Relaxed point defects in CaCu3Ru4O12 (Im-3)

Each is one defect in a periodic cell, named by the atoms that it adds and removes. Nearby atoms may have rearranged, and its site needn't be the most stable one. Unless it was free, the lattice is the bulk crystal's, which may come from another functional.

One O vacancy (Ca4Cu12O47Ru16, net moment 20 μB), relaxed in r2SCAN:
79
Lattice="7.4114 7.4114 0 0 -7.4114 7.4114 7.4114 0 -7.4114" pbc="T T T"
O 11.12 2.473 -5.962
O 11.115 5.002 -5.997
Ru 12.973 5.581 -5.566
Ru 9.273 1.83 -5.533
O 7.411 -1.078 -5.261
O 8.82 3.694 -4.983
O 13.415 3.725 -4.984
Cu 7.411 0.192 -3.895
Cu 3.717 -0.001 -3.696
Cu 11.106 -0.001 -3.696
O 9.797 1.387 -3.694
O 12.363 1.451 -3.696
Cu 7.411 3.687 -3.703
Ca 11.132 3.718 -3.705
O 9.845 5.991 -3.711
O 12.411 5.986 -3.71
O 7.411 1.352 -2.403
O 8.852 3.703 -2.428
O 13.409 3.701 -2.417
O 7.411 -1.265 -2.296
Ru 5.586 -1.848 -1.857
Ru 9.236 -1.848 -1.857
Ru 9.274 5.554 -1.858
Ru 5.559 1.857 -1.846
Ru 9.264 1.857 -1.846
Ru 12.969 1.851 -1.838
O 11.122 2.421 -1.39
O 11.128 4.986 -1.431
O 2.302 -0.003 -1.291
O 5.157 0.005 -1.271
O 9.666 0.005 -1.271
O 12.521 -0.003 -1.291
O 6.151 -5.174 0.03
O 8.672 -5.174 0.03
Cu 3.71 -3.693 0.005
Cu 7.411 -3.732 0.021
Cu 11.113 -3.693 0.005
O 6.135 -2.299 0.001
O 8.688 -2.299 0.001
Cu 3.717 -0.001 -0.002
Ca 7.411 0 0.001
Cu 11.106 -0.001 -0.002
O 6.144 2.268 0.01
O 8.679 2.268 0.01
Cu 7.411 3.7 0.013
O 6.127 5.124 -0.004
O 8.695 5.124 -0.004
O 2.282 0.006 1.263
O 5.124 0.003 1.29
O 9.699 0.003 1.29
O 12.541 0.006 1.263
O 3.703 -4.939 1.449
O 3.708 -2.409 1.415
Ru 1.85 -1.831 1.845
Ru 5.55 -5.581 1.878
Ru 5.56 -1.86 1.854
Ru 9.263 -1.86 1.854
Ru 5.554 1.853 1.863
Ru 9.269 1.853 1.863
O 7.411 -1.269 2.27
O 7.411 1.303 2.312
O 1.408 -3.687 2.428
O 6.003 -3.718 2.429
O 2.46 -5.961 3.715
O 5.026 -6.025 3.718
Cu 0 -3.708 3.707
Ca 3.691 -3.694 3.706
O 2.412 -1.425 3.701
O 4.978 -1.42 3.7
Cu 7.411 -0.002 3.705
O 1.414 -3.711 4.995
O 5.971 -3.708 4.984
O 7.411 -1.293 5.12
O 7.411 1.271 5.13
Ru 1.854 -5.561 5.573
Ru 5.549 -1.857 5.553
O 3.701 -4.99 6.022
O 3.695 -2.425 5.98
Ca 7.411 -0.034 7.332
